Relaxed structures from a DFT study of a free-standing 0.63 nm thick (0001) film of VSi2 (P6222); 3 atomic layers

They can include metastable forms, forms that only their symmetry keeps from distorting, and reference structures, such as a clean host or a free molecule. Many lattices were held, and may come from another functional.

A film (6 Si and 3 V atoms), relaxed in PBEsol:
9
Lattice="4.5326 0 0 2.2663 3.9254 0 0 0 19.2" pbc="T T F"
Si 1.171 0.649 7.433
Si 5.628 3.277 7.433
V 3.399 1.963 7.574
V 2.266 0 9.6
Si 4.533 1.272 9.6
Si 2.266 2.654 9.6
V 1.133 1.963 11.626
Si 3.362 0.649 11.767
Si 3.437 3.277 11.767

A film (6 Si and 3 V atoms), relaxed in r2SCAN:
9
Lattice="4.5326 0 0 2.2663 3.9254 0 0 0 19.2" pbc="T T F"
Si 1.179 0.659 7.428
Si 5.62 3.266 7.428
V 3.399 1.963 7.57
V 2.266 0 9.6
Si 4.533 1.265 9.6
Si 2.266 2.661 9.6
V 1.133 1.963 11.63
Si 3.354 0.659 11.772
Si 3.445 3.266 11.772

A film (6 Si and 3 V atoms, net moment 3.3 μB), relaxed in r2SCAN:
9
Lattice="4.5326 0 0 2.2663 3.9254 0 0 0 19.2" pbc="T T F"
Si 1.167 0.646 7.446
Si 5.632 3.279 7.446
V 3.399 1.963 7.525
V 2.266 0 9.6
Si 4.533 1.269 9.6
Si 2.266 2.656 9.6
V 1.133 1.963 11.675
Si 3.366 0.646 11.754
Si 3.433 3.279 11.754
